Relaxed surfaces of Sc5Zr11B30HgBi (P3m1)

Miller indices refer to the conventional cell with roughly a = 3.2 Å, c = 61.1 Å. A slab's termination, or an adsorbate's site, needn't be the most stable one. Unless it was free, the lattice is the bulk crystal's, which may come from another functional.

A (10-11) slab (120 B, 4 Bi, 4 Hg, 20 Sc and 44 Zr atoms), relaxed in r2SCAN with the first 103 atoms held:
192
Lattice="3.1722 0 0 1.5861 61.1009 0 0 0 29.3177" pbc="T T F"
B 1.586 13.906 11.794
Zr 1.586 55.531 11.835
B 3.172 36.002 11.872
B 1.586 17.459 11.954
B 3.172 39.564 12.033
Zr 1.586 59.068 11.994
B 1.586 21.003 12.114
Sc 3.172 1.507 12.153
B 3.172 43.107 12.192
Zr 3.172 5.046 12.312
B 1.586 24.576 12.275
B 3.172 46.66 12.352
Zr 3.172 8.57 12.471
B 3.172 50.166 12.51
Sc 3.172 12.111 12.63
B 3.172 53.716 12.67
Zr 3.172 15.652 12.79
B 1.586 35.946 12.786
B 3.172 57.261 12.829
Zr 3.172 19.185 12.949
B 1.586 39.52 12.947
B 3.172 60.812 12.989
B 1.586 3.217 13.147
Zr 3.172 22.74 13.109
B 1.586 43.065 13.107
B 1.586 6.767 13.306
Sc 3.172 26.182 13.264
B 1.586 46.618 13.267
B 1.586 50.125 13.425
B 1.586 10.317 13.466
B 1.586 13.823 13.624
Sc 3.172 34.256 13.627
B 1.586 53.675 13.584
B 1.586 57.22 13.744
B 1.586 17.376 13.784
Zr 3.172 37.702 13.782
B 1.586 20.92 13.943
Zr 3.172 41.256 13.942
B 1.586 60.771 13.904
B 3.172 3.176 14.062
B 1.586 24.485 14.104
Zr 3.172 44.792 14.101
B 3.172 6.726 14.221
Hg 1.586 28.555 14.287
Sc 3.172 48.329 14.26
B 3.172 10.276 14.381
Bi 1.586 31.638 14.426
Zr 3.172 51.868 14.42
B 3.172 13.782 14.539
B 1.586 35.878 14.617
Zr 3.172 55.407 14.579
B 3.172 17.336 14.699
Zr 3.172 58.944 14.738
B 1.586 39.44 14.777
Sc 1.586 1.383 14.898
B 3.172 20.88 14.858
B 1.586 42.984 14.937
B 3.172 24.453 15.019
Zr 1.586 4.923 15.057
B 1.586 46.537 15.096
Zr 1.586 8.446 15.215
B 1.586 50.043 15.254
Sc 1.586 11.988 15.375
B 1.586 53.593 15.414
Zr 1.586 15.528 15.534
B 3.172 35.823 15.531
B 1.586 57.138 15.574
Zr 1.586 19.061 15.693
B 3.172 39.397 15.692
B 1.586 60.688 15.733
B 3.172 3.093 15.891
Zr 1.586 22.617 15.853
B 3.172 42.941 15.851
Sc 1.586 26.058 16.008
B 3.172 46.495 16.011
B 3.172 6.644 16.051
B 3.172 10.194 16.211
B 3.172 50.002 16.169
B 3.172 53.552 16.329
B 3.172 13.7 16.369
Sc 1.586 34.132 16.371
B 3.172 17.253 16.528
Zr 1.586 37.579 16.527
B 3.172 57.097 16.488
B 3.172 60.647 16.648
B 3.172 20.797 16.688
Zr 1.586 41.132 16.687
B 1.586 3.052 16.806
B 3.172 24.361 16.848
Zr 1.586 44.668 16.846
B 1.586 6.603 16.966
Hg 3.172 28.431 17.032
Sc 1.586 48.206 17.005
B 1.586 10.152 17.126
Bi 3.172 31.514 17.17
Zr 1.586 51.745 17.164
B 1.586 13.659 17.283
Zr 1.586 55.283 17.323
B 1.586 17.212 17.443
B 3.172 35.755 17.361
B 3.172 39.317 17.521
Zr 1.586 58.821 17.483
B 1.586 20.756 17.603
B 3.172 61.015 7.895
B 1.586 6.928 8.151
B 1.586 10.61 8.357
B 1.586 60.985 8.353
B 3.172 6.888 8.651
B 3.172 10.598 8.845
B 1.586 21.098 8.799
B 1.586 24.786 8.997
B 3.172 21.047 9.305
Zr 3.172 59.064 9.279
Sc 1.586 1.667 9.469
B 3.172 24.764 9.49
B 1.586 36.065 9.488
Zr 1.586 5.089 9.618
B 1.586 39.663 9.611
Zr 1.586 8.681 9.715
B 1.586 43.226 9.764
Sc 1.586 12.331 9.946
B 3.172 36.026 9.985
B 1.586 46.833 9.98
Zr 1.586 15.763 10.149
B 3.172 39.645 10.136
Zr 1.586 19.244 10.244
B 1.586 57.449 10.18
B 1.586 60.912 10.244
Zr 1.586 22.859 10.347
B 3.172 43.2 10.285
B 3.172 3.322 10.471
B 3.172 6.85 10.549
B 3.172 46.816 10.472
Sc 1.586 26.412 10.586
B 3.172 10.48 10.727
B 3.172 13.988 10.925
Sc 1.586 34.27 10.904
Zr 1.586 37.81 11.042
B 3.172 57.291 10.962
B 3.172 17.467 11.067
Bi 3.172 31.738 11.119
B 3.172 60.864 11.147
B 3.172 21.01 11.194
Zr 1.586 41.38 11.21
B 1.586 3.291 11.346
B 3.172 24.639 11.368
Hg 3.172 28.781 11.396
Zr 1.586 44.934 11.363
B 1.586 6.823 11.454
B 1.586 10.421 11.63
Sc 1.586 48.537 11.576
Zr 1.586 51.986 11.775
Sc 3.172 1.196 17.595
B 1.586 24.324 17.745
B 3.172 42.852 17.686
Zr 3.172 4.836 17.766
B 3.172 46.372 17.825
Zr 3.172 8.339 17.862
B 3.172 49.894 18.004
Sc 3.172 11.788 18.06
B 3.172 53.517 18.188
Zr 3.172 15.419 18.293
B 1.586 35.718 18.257
Zr 3.172 18.986 18.401
B 1.586 39.281 18.419
B 3.172 57.062 18.354
Zr 3.172 22.502 18.499
B 1.586 42.802 18.584
B 1.586 2.97 18.688
B 1.586 46.306 18.709
Sc 3.172 25.92 18.758
B 1.586 49.835 18.906
B 1.586 53.495 19.097
B 1.586 56.913 19.126
B 3.172 2.941 19.163
B 1.586 13.514 19.166
Sc 3.172 34.05 19.186
Zr 3.172 37.475 19.181
B 1.586 17.195 19.349
Zr 3.172 41.009 19.36
Zr 3.172 44.52 19.501
B 3.172 13.5 19.656
Sc 3.172 47.97 19.684
B 3.172 17.152 19.86
Hg 1.586 28.326 19.932
Zr 3.172 51.641 19.921
Zr 3.172 55.31 20.041
Bi 1.586 31.632 20.383
B 1.586 49.717 20.783
B 1.586 53.447 20.997
B 3.172 49.699 21.265
B 3.172 53.404 21.49

A (10-10) slab (120 B, 4 Bi, 4 Hg, 20 Sc and 44 Zr atoms), relaxed in r2SCAN with the first 96 atoms held:
192
Lattice="3.1722 0 0 0 61.0391 0 0 0 26.9046" pbc="T T F"
B 1.586 -0.001 11.163
B 1.586 3.508 11.163
B 1.586 7.063 11.163
B 1.586 10.616 11.163
B 1.586 14.126 11.163
B 1.586 17.683 11.163
B 1.586 21.231 11.163
B 1.586 24.807 11.163
B 1.586 36.189 11.163
B 1.586 39.766 11.163
B 1.586 43.315 11.163
B 1.586 46.872 11.163
B 1.586 50.382 11.163
B 1.586 53.936 11.163
B 1.586 57.484 11.163
Sc 0 1.755 12.079
Zr 0 5.299 12.079
Zr 0 8.826 12.079
Sc 0 12.371 12.079
Zr 0 15.915 12.079
Zr 0 19.452 12.079
Zr 0 23.011 12.079
Sc 0 26.456 12.079
Sc 0 34.538 12.079
Zr 0 37.988 12.079
Zr 0 41.545 12.079
Zr 0 45.084 12.079
Sc 0 48.625 12.079
Zr 0 52.168 12.079
Zr 0 55.71 12.079
Zr 0 59.251 12.079
B 1.586 -0.001 12.994
B 1.586 3.508 12.994
B 1.586 7.063 12.994
B 1.586 10.616 12.994
B 1.586 14.126 12.994
B 1.586 17.683 12.994
B 1.586 21.23 12.994
B 1.586 24.798 12.994
Hg 1.586 28.872 12.994
Bi 1.586 31.959 12.994
B 1.586 36.203 12.994
B 1.586 39.769 12.994
B 1.586 43.316 12.994
B 1.586 46.872 12.994
B 1.586 50.382 12.994
B 1.586 53.936 12.994
B 1.586 57.484 12.994
B 0 -0.001 13.91
B 0 3.508 13.91
B 0 7.063 13.91
B 0 10.616 13.91
B 0 14.126 13.91
B 0 17.683 13.91
B 0 21.231 13.91
B 0 24.807 13.91
B 0 36.189 13.91
B 0 39.766 13.91
B 0 43.315 13.91
B 0 46.872 13.91
B 0 50.382 13.91
B 0 53.936 13.91
B 0 57.484 13.91
Sc 1.586 1.755 14.826
Zr 1.586 5.299 14.826
Zr 1.586 8.826 14.826
Sc 1.586 12.371 14.826
Zr 1.586 15.915 14.826
Zr 1.586 19.452 14.826
Zr 1.586 23.011 14.826
Sc 1.586 26.456 14.826
Sc 1.586 34.538 14.826
Zr 1.586 37.988 14.826
Zr 1.586 41.545 14.826
Zr 1.586 45.084 14.826
Sc 1.586 48.625 14.826
Zr 1.586 52.168 14.826
Zr 1.586 55.71 14.826
Zr 1.586 59.251 14.826
B 0 -0.001 15.742
B 0 3.508 15.742
B 0 7.063 15.742
B 0 10.616 15.742
B 0 14.126 15.742
B 0 17.683 15.742
B 0 21.23 15.742
B 0 24.798 15.742
Hg 0 28.872 15.742
Bi 0 31.959 15.742
B 0 36.203 15.742
B 0 39.769 15.742
B 0 43.316 15.742
B 0 46.872 15.742
B 0 50.382 15.742
B 0 53.936 15.742
B 0 57.484 15.742
B 1.586 21.174 7.847
B 1.586 39.751 7.83
B 1.586 43.335 7.823
B 1.586 57.43 7.84
B 1.586 0.061 7.878
B 1.586 10.621 7.896
B 1.586 24.866 7.877
B 1.586 36.143 7.867
B 1.586 46.959 7.878
B 0 43.332 8.342
B 0 57.405 8.349
B 0 0.07 8.367
B 0 10.613 8.371
B 0 21.146 8.355
B 0 24.867 8.372
B 0 36.124 8.364
B 0 39.758 8.351
B 0 46.966 8.369
Zr 1.586 23.004 9.315
Zr 1.586 37.96 9.339
Zr 1.586 41.547 9.343
Zr 1.586 45.118 9.34
Zr 1.586 59.242 9.321
Sc 1.586 1.845 9.391
Zr 1.586 5.29 9.432
Zr 1.586 8.789 9.371
Sc 1.586 12.432 9.381
Zr 1.586 15.901 9.436
Zr 1.586 19.388 9.373
Sc 1.586 26.562 9.391
Sc 1.586 34.411 9.361
Sc 1.586 48.733 9.394
Zr 1.586 52.162 9.436
Zr 1.586 55.648 9.374
Bi 0 31.894 9.684
Hg 0 28.959 10.098
B 0 21.195 10.243
B 0 39.764 10.25
B 0 57.447 10.245
B 0 0.032 10.259
B 0 3.55 10.29
B 0 7.03 10.272
B 0 10.624 10.254
B 0 14.161 10.286
B 0 17.648 10.275
B 0 24.827 10.254
B 0 36.155 10.252
B 0 43.321 10.251
B 0 46.92 10.258
B 0 50.427 10.293
B 0 53.906 10.275
B 1.586 3.473 16.65
B 1.586 10.618 16.597
B 1.586 14.097 16.648
B 1.586 21.269 16.629
B 1.586 24.806 16.639
B 1.586 36.207 16.638
B 1.586 39.774 16.641
B 1.586 43.302 16.645
B 1.586 46.816 16.619
B 1.586 50.345 16.647
B 1.586 57.514 16.63
B 1.586 60.998 16.613
B 1.586 7.093 16.658
B 1.586 17.721 16.658
B 1.586 53.972 16.658
Sc 0 1.657 17.512
Zr 0 8.884 17.52
Sc 0 12.288 17.508
Zr 0 19.517 17.533
Zr 0 23.022 17.474
Zr 0 38.005 17.483
Zr 0 41.546 17.499
Zr 0 45.067 17.482
Sc 0 48.528 17.516
Zr 0 55.771 17.53
Zr 0 59.259 17.468
Zr 0 5.308 17.58
Zr 0 15.935 17.583
Sc 0 26.442 17.578
Sc 0 34.583 17.643
Zr 0 52.177 17.584
B 1.586 3.435 18.537
B 1.586 14.063 18.539
B 1.586 50.307 18.537
B 1.586 7.139 18.562
B 1.586 17.764 18.559
B 1.586 54.014 18.556
Hg 1.586 28.888 18.659
Bi 1.586 32.224 18.949
B 0 3.444 19.025
B 0 14.074 19.028
B 0 50.317 19.026
B 0 7.121 19.065
B 0 17.742 19.069
B 0 53.989 19.065

A (01-11) slab (120 B, 4 Bi, 4 Hg, 20 Sc and 44 Zr atoms), relaxed in r2SCAN with the first 95 atoms held:
192
Lattice="3.1722 0 0 -1.5861 61.1009 0 0 0 28.8423" pbc="T T F"
B 0 14.276 11.717
Zr 0 52.362 11.836
B 0 10.77 11.875
B 0 7.22 12.034
Sc 0 48.823 11.995
B 0 3.67 12.194
B 1.586 24.988 12.151
Zr 0 45.286 12.154
B 1.586 21.415 12.312
Zr 0 41.75 12.314
B 0 0.164 12.352
B 1.586 17.871 12.472
Zr 0 38.196 12.474
B 1.586 57.714 12.512
B 1.586 14.318 12.632
Sc 0 34.75 12.629
B 1.586 54.169 12.671
B 1.586 10.811 12.789
B 1.586 50.619 12.831
B 1.586 7.261 12.949
Sc 0 26.676 12.992
B 1.586 47.113 12.989
B 1.586 3.711 13.109
Zr 0 23.234 13.147
B 1.586 43.56 13.149
B 1.586 0.205 13.267
Zr 0 19.679 13.307
B 1.586 40.017 13.308
B 0 57.755 13.427
Zr 0 16.146 13.466
B 1.586 36.455 13.469
Sc 0 12.606 13.625
B 0 54.211 13.586
Bi 1.586 32.214 13.659
B 0 50.661 13.746
Zr 0 9.064 13.785
Hg 1.586 29.131 13.798
Zr 0 5.54 13.943
B 0 47.154 13.904
B 1.586 25.061 13.981
Sc 0 2.001 14.103
B 1.586 21.497 14.142
B 0 43.6 14.064
B 0 40.056 14.223
B 1.586 17.953 14.301
Zr 1.586 59.562 14.262
B 0 36.482 14.384
Zr 1.586 56.025 14.421
B 1.586 14.4 14.461
B 1.586 10.893 14.619
Zr 1.586 52.486 14.58
Sc 1.586 48.947 14.74
B 1.586 7.344 14.779
B 1.586 3.793 14.939
B 0 25.112 14.896
Zr 1.586 45.409 14.899
B 1.586 0.287 15.096
B 0 21.539 15.057
Zr 1.586 41.873 15.058
B 0 17.994 15.216
Zr 1.586 38.32 15.218
B 0 57.838 15.256
B 0 14.441 15.376
Sc 1.586 34.874 15.373
B 0 54.293 15.416
B 0 10.935 15.534
B 0 50.743 15.576
B 0 7.385 15.694
Sc 1.586 26.8 15.736
B 0 47.236 15.733
B 0 3.834 15.853
Zr 1.586 23.358 15.891
B 0 43.684 15.893
B 0 0.328 16.011
Zr 1.586 19.802 16.051
B 0 40.14 16.053
Zr 1.586 16.269 16.21
B 0 36.578 16.213
B 1.586 57.879 16.171
B 1.586 54.334 16.331
Sc 1.586 12.729 16.37
Bi 0 32.338 16.404
Zr 1.586 9.187 16.529
Hg 0 29.255 16.543
B 1.586 50.784 16.49
B 1.586 47.277 16.648
Zr 1.586 5.664 16.688
B 0 25.185 16.726
Sc 1.586 2.124 16.847
B 1.586 43.724 16.808
B 0 21.62 16.886
B 0 18.076 17.046
B 1.586 40.179 16.968
Zr 0 59.685 17.006
B 1.586 36.605 17.129
B 1.586 46.995 7.878
B 1.586 43.361 7.98
B 1.586 39.761 8.148
B 1.586 36.156 8.348
B 0 47.023 8.366
B 0 43.378 8.497
B 0 39.794 8.667
B 0 36.159 8.845
B 1.586 24.898 8.866
B 1.586 21.21 9.002
Zr 1.586 55.773 9.01
Zr 1.586 52.268 9.183
Sc 1.586 48.842 9.309
B 0 24.921 9.36
Zr 1.586 45.212 9.415
B 1.586 10.717 9.496
B 0 21.204 9.51
B 1.586 7.057 9.626
Zr 1.586 41.632 9.574
Zr 1.586 38.037 9.737
B 0 57.391 9.842
Sc 1.586 34.49 9.916
B 1.586 0.103 9.987
B 0 10.746 9.987
B 0 54.045 9.95
B 0 7.064 10.132
B 0 50.56 10.135
Sc 1.586 26.66 10.302
B 0 47.057 10.254
Zr 1.586 23.102 10.386
Bi 0 31.993 10.357
B 0 43.447 10.401
B 0 0.106 10.461
Zr 1.586 19.493 10.608
B 0 39.888 10.559
B 1.586 57.559 10.623
B 0 36.274 10.728
Zr 1.586 16.011 10.825
B 1.586 54.092 10.838
Sc 1.586 12.564 10.933
Hg 0 29.085 10.906
Zr 1.586 8.929 11.03
B 1.586 50.583 11.019
B 0 24.967 11.242
B 1.586 47.073 11.158
Zr 1.586 5.37 11.252
B 1.586 43.488 11.306
Sc 1.586 1.951 11.416
B 0 21.337 11.395
B 1.586 39.928 11.465
Zr 0 59.361 11.476
B 0 17.794 11.587
B 1.586 36.324 11.636
Zr 0 55.855 11.723
B 0 14.497 17.211
Zr 0 56.222 17.196
B 0 10.979 17.346
Zr 0 52.594 17.322
Sc 0 48.985 17.438
B 0 7.485 17.523
B 1.586 25.233 17.622
Zr 0 45.524 17.555
B 0 3.923 17.692
Zr 0 41.996 17.73
B 0 0.372 17.836
B 1.586 21.698 17.771
Zr 0 38.451 17.874
B 1.586 18.152 17.96
B 1.586 14.521 18.113
B 1.586 58.008 18.058
B 1.586 11.006 18.229
Sc 0 35.034 18.186
B 1.586 54.45 18.243
B 1.586 7.543 18.412
B 1.586 50.801 18.378
Zr 0 23.488 18.536
Sc 0 26.911 18.487
B 1.586 3.946 18.596
B 1.586 0.412 18.714
Zr 0 19.986 18.753
B 0 54.45 18.755
B 0 50.828 18.869
B 0 58.173 18.867
Zr 0 16.4 18.964
Sc 0 12.74 19.052
Zr 0 9.314 19.176
Zr 0 5.825 19.392
Hg 1.586 29.41 19.444
Sc 0 2.172 19.547
Bi 1.586 32.736 19.6
Zr 1.586 59.775 19.678
B 1.586 18.278 19.855
B 1.586 14.566 19.999
B 0 18.277 20.364
B 1.586 4.041 20.476
B 0 14.596 20.484
B 0 4.06 20.948

A (01-13) slab (120 B, 4 Bi, 4 Hg, 20 Sc and 44 Zr atoms), relaxed in r2SCAN with the first 97 atoms held:
192
Lattice="3.1722 0 0 -1.5861 61.593 0 0 0 28.8923" pbc="T T F"
B 1.586 47.798 11.724
Sc 0 12.995 11.803
B 0 40.636 11.767
Zr 0 53.169 11.923
B 1.586 18.381 11.999
B 0 25.565 11.954
B 1.586 4.09 12.081
B 1.586 58.56 12.119
B 0 37.103 12.244
B 1.586 44.273 12.2
Zr 0 9.482 12.277
B 0 22.02 12.432
Sc 0 49.658 12.397
B 1.586 14.857 12.475
B 1.586 0.612 12.551
Sc 1.586 27.321 12.641
B 1.586 55.043 12.594
Zr 0 5.986 12.749
B 1.586 40.757 12.674
Bi 0 32.896 12.812
B 1.586 11.378 12.945
B 0 18.504 12.907
Zr 0 46.149 12.87
B 0 58.683 13.026
Zr 1.586 23.906 13.102
B 1.586 51.522 13.069
Sc 0 2.475 13.223
Hg 0 29.838 13.225
B 1.586 37.211 13.153
Zr 0 42.642 13.344
B 1.586 7.857 13.421
B 0 14.979 13.383
B 1.586 48.044 13.539
B 0 55.166 13.501
Zr 1.586 20.379 13.578
Zr 1.586 60.556 13.697
B 0 25.801 13.77
Zr 0 39.116 13.82
B 1.586 4.335 13.896
B 0 11.501 13.853
B 1.586 44.519 14.015
B 0 51.644 13.977
Zr 1.586 16.874 14.051
B 0 22.264 14.247
Zr 1.586 57.047 14.171
B 0 7.979 14.328
Sc 0 35.698 14.282
B 1.586 0.857 14.366
B 0 48.166 14.446
Sc 1.586 13.363 14.525
B 1.586 41.004 14.489
Zr 1.586 53.537 14.645
B 0 18.749 14.722
B 1.586 25.932 14.676
B 0 4.457 14.804
B 0 58.928 14.841
B 0 44.641 14.922
Zr 1.586 9.849 15
B 1.586 37.47 14.966
Sc 1.586 50.026 15.119
B 0 15.224 15.198
B 1.586 22.388 15.155
B 0 0.979 15.273
B 0 55.411 15.316
Sc 0 27.688 15.363
B 0 41.124 15.397
Zr 1.586 6.354 15.472
Bi 1.586 33.264 15.534
B 1.586 18.872 15.629
Zr 1.586 46.517 15.593
B 0 11.746 15.668
B 1.586 59.05 15.749
Zr 0 24.274 15.824
B 0 51.889 15.792
Sc 1.586 2.842 15.946
Hg 1.586 30.205 15.947
B 0 37.579 15.876
B 0 8.224 16.143
B 1.586 15.347 16.105
Zr 1.586 43.009 16.067
B 1.586 55.534 16.224
Zr 0 20.747 16.3
B 0 48.411 16.261
Zr 0 60.924 16.42
B 1.586 26.168 16.492
Zr 1.586 39.484 16.543
B 0 4.702 16.619
B 1.586 11.868 16.575
B 0 44.887 16.737
B 1.586 52.012 16.699
Zr 0 17.242 16.774
Zr 0 57.415 16.894
B 1.586 22.632 16.97
Sc 1.586 36.065 17.004
B 0 1.224 17.088
B 1.586 8.347 17.051
B 1.586 48.533 17.169
B 1.586 10.788 7.873
Zr 1.586 19.701 8.213
B 1.586 7.115 8.314
B 0 10.859 8.351
B 1.586 47.461 8.461
Zr 1.586 16.197 8.7
B 0 7.162 8.813
Zr 1.586 56.314 8.804
B 0 21.402 8.898
B 1.586 43.849 8.886
B 0 47.531 8.945
Sc 1.586 12.772 9.129
B 1.586 0.225 9.297
B 0 18.035 9.293
Zr 1.586 52.836 9.289
B 1.586 40.308 9.368
B 0 43.916 9.401
Zr 1.586 9.114 9.542
B 0 58 9.488
B 1.586 21.652 9.65
Sc 1.586 49.428 9.724
B 0 0.269 9.769
B 0 14.575 9.798
B 1.586 36.711 9.897
B 0 40.38 9.884
B 0 54.676 9.894
Zr 1.586 5.565 10.079
Zr 1.586 45.82 10.149
B 0 11.065 10.222
B 1.586 18.165 10.174
B 1.586 58.238 10.251
Zr 0 23.557 10.387
B 0 36.775 10.389
B 0 51.219 10.389
Sc 1.586 2.19 10.559
Zr 1.586 42.283 10.633
B 0 7.454 10.69
B 1.586 14.676 10.675
B 0 47.73 10.822
B 1.586 54.802 10.774
Zr 0 19.995 10.899
Zr 0 60.109 10.94
B 1.586 11.162 11.12
Zr 1.586 38.725 11.099
B 0 3.973 11.233
B 1.586 25.279 11.153
Zr 0 16.544 11.342
B 0 44.16 11.295
B 1.586 51.322 11.268
B 1.586 21.911 11.516
Zr 0 56.638 11.5
B 0 0.494 11.649
B 1.586 7.586 11.587
Sc 1.586 35.236 11.622
Sc 0 13.642 17.206
B 0 41.382 17.214
B 0 26.296 17.4
Zr 0 53.883 17.367
B 1.586 4.806 17.522
B 1.586 19.142 17.533
Zr 0 10.214 17.623
B 1.586 45.002 17.632
B 1.586 59.328 17.603
B 0 37.87 17.706
B 0 22.888 17.779
Sc 0 50.303 17.803
B 1.586 1.307 17.96
B 1.586 15.534 17.982
B 0 19.194 18.051
Sc 1.586 28.102 18.06
B 1.586 41.506 18.099
B 1.586 55.8 18.123
Zr 0 6.741 18.153
Zr 0 46.867 18.227
B 0 59.564 18.396
B 0 15.606 18.465
Zr 1.586 24.59 18.532
Sc 0 3.13 18.636
Bi 0 33.699 18.636
B 1.586 37.984 18.581
B 1.586 52.193 18.578
B 0 55.846 18.637
Zr 0 43.376 18.716
Hg 0 30.559 18.841
B 0 52.265 19.067
Zr 1.586 61.234 19.063
B 0 26.548 19.194
Zr 0 39.887 19.18
B 1.586 5.068 19.392
B 0 5.13 19.865
Sc 0 36.594 19.855
B 1.586 26.777 19.962
Sc 0 28.105 20.987
Hg 1.586 30.647 21.745
Bi 1.586 34.581 21.651

A (01-16) slab (120 B, 4 Bi, 4 Hg, 20 Sc and 44 Zr atoms), relaxed in r2SCAN with the first 103 atoms held:
192
Lattice="3.1722 0 0 0 63.2256 0 0 0 29.0938" pbc="T T F"
B 1.586 58.122 11.722
B 0 47.161 11.837
B 0 54.458 11.763
Zr 0 18.779 11.913
B 1.586 43.489 11.88
Zr 1.586 7.804 12.031
B 1.586 36.131 11.97
Zr 0 60.067 12.146
Bi 0 31.808 12.188
B 1.586 20.734 12.333
B 0 24.427 12.285
Sc 1.586 49.092 12.264
B 0 9.771 12.448
B 1.586 13.399 12.417
Zr 0 38.106 12.385
B 0 2.432 12.533
B 1.586 54.697 12.647
B 1.586 62.031 12.564
Sc 1.586 26.257 12.739
B 0 51.027 12.69
Zr 0 15.364 12.835
B 1.586 40.065 12.804
B 0 43.727 12.764
Zr 1.586 4.399 12.95
Hg 0 28.828 12.993
Zr 0 56.649 13.069
B 0 20.974 13.217
Zr 1.586 45.674 13.187
B 1.586 10.01 13.332
B 1.586 17.31 13.258
Sc 0 34.776 13.284
B 0 6.341 13.374
B 0 62.27 13.448
B 1.586 58.6 13.49
Zr 1.586 22.931 13.637
B 0 47.639 13.605
B 1.586 51.266 13.574
B 1.586 36.622 13.734
B 0 40.301 13.689
Sc 0 11.943 13.759
Sc 1.586 0.978 13.874
Zr 0 53.229 13.992
B 0 17.549 14.142
B 0 24.896 14.055
Zr 1.586 42.257 14.11
B 1.586 13.876 14.185
B 0 2.91 14.301
B 1.586 6.58 14.259
B 1.586 55.174 14.415
B 0 58.839 14.374
B 0 44.205 14.532
B 1.586 47.877 14.489
Zr 1.586 19.495 14.565
B 0 36.847 14.622
Zr 0 8.521 14.683
Bi 1.586 32.525 14.841
Zr 1.586 60.783 14.798
B 1.586 25.143 14.937
Sc 0 49.809 14.916
B 0 21.451 14.985
Zr 1.586 38.822 15.037
B 1.586 10.488 15.1
B 0 14.115 15.069
B 1.586 3.148 15.185
B 0 62.747 15.216
B 1.586 51.743 15.342
B 0 55.413 15.299
Sc 0 26.973 15.391
B 1.586 44.443 15.416
Zr 1.586 16.081 15.487
B 0 40.781 15.457
Zr 0 5.115 15.603
Hg 1.586 29.545 15.645
Zr 1.586 57.365 15.721
Zr 0 46.39 15.839
B 0 18.026 15.91
B 1.586 21.69 15.869
Sc 1.586 35.492 15.936
B 1.586 7.057 16.027
B 0 10.726 15.984
B 0 59.316 16.143
B 1.586 62.986 16.1
B 0 51.982 16.226
Zr 0 23.647 16.289
B 1.586 41.017 16.341
B 1.586 48.355 16.257
Sc 1.586 12.659 16.411
B 0 37.338 16.386
Sc 0 1.695 16.526
Zr 1.586 53.945 16.644
B 1.586 25.612 16.707
B 0 14.592 16.837
B 1.586 18.265 16.794
Zr 0 42.973 16.762
B 0 7.296 16.911
B 1.586 3.626 16.953
B 1.586 59.555 17.027
B 0 48.593 17.141
B 0 55.89 17.068
Zr 0 20.211 17.217
B 1.586 44.921 17.184
Zr 1.586 9.237 17.335
B 1.586 37.563 17.274
B 1.586 38.792 7.807
B 0 38.949 8.276
B 0 46.394 8.662
B 1.586 35.245 8.801
Zr 1.586 40.96 8.824
Zr 0 51.89 8.781
B 1.586 46.501 9.12
B 1.586 53.627 9.236
B 0 35.363 9.28
B 0 42.685 9.376
Zr 1.586 37.405 9.719
Sc 0 48.519 9.651
B 0 53.985 9.957
B 1.586 9.221 10.143
B 0 39.406 10.124
B 1.586 42.995 10.106
B 1.586 50.391 10.089
Zr 1.586 14.71 10.251
B 0 61.487 10.258
Zr 0 3.748 10.368
Zr 1.586 55.961 10.433
Zr 0 44.917 10.521
B 0 9.332 10.607
B 0 16.46 10.689
Sc 1.586 33.98 10.691
B 1.586 61.597 10.721
B 1.586 5.49 10.811
B 0 50.615 10.934
B 1.586 39.619 11.007
B 1.586 46.953 10.958
B 0 57.759 10.952
Sc 1.586 11.339 11.136
B 0 35.874 11.094
Sc 0 0.372 11.252
B 1.586 16.829 11.414
Zr 1.586 52.526 11.403
Zr 0 41.536 11.515
B 0 5.827 11.566
B 0 13.205 11.57
B 1.586 2.245 11.681
B 1.586 24.265 11.754
Zr 0 61.487 17.387
Sc 1.586 50.425 17.544
B 0 25.886 17.577
Zr 0 39.528 17.591
B 1.586 14.809 17.72
B 1.586 22.144 17.666
B 0 3.841 17.835
B 0 11.152 17.751
Bi 0 33.335 17.829
B 1.586 56.253 17.837
B 1.586 0.172 17.856
B 0 45.263 17.954
Sc 1.586 27.718 18.095
B 0 52.424 18.07
Zr 0 16.862 18.169
Zr 1.586 5.889 18.277
Hg 0 30.259 18.388
Zr 1.586 47.02 18.41
Zr 0 58.051 18.356
B 0 22.402 18.542
B 1.586 52.537 18.536
B 1.586 11.381 18.6
B 1.586 18.8 18.632
B 0 0.399 18.7
B 0 7.822 18.73
Sc 0 36.336 18.688
B 1.586 60.028 18.833
Zr 1.586 24.381 18.893
Sc 0 13.258 19.023
Sc 1.586 2.27 19.135
B 0 19.151 19.367
B 0 26.299 19.39
B 1.586 8.161 19.482
B 1.586 15.267 19.558
B 0 60.388 19.554
B 0 4.292 19.67
Zr 0 9.9 19.923
Zr 1.586 20.939 19.882
B 0 15.375 20.016
Zr 1.586 62.124 20.008
B 1.586 4.398 20.126
B 1.586 26.563 20.232
B 0 22.906 20.35
Bi 1.586 34.523 20.735
Sc 0 28.366 20.768
B 1.586 23.272 21.06
Hg 1.586 31.046 21.198
Zr 0 25.009 21.528
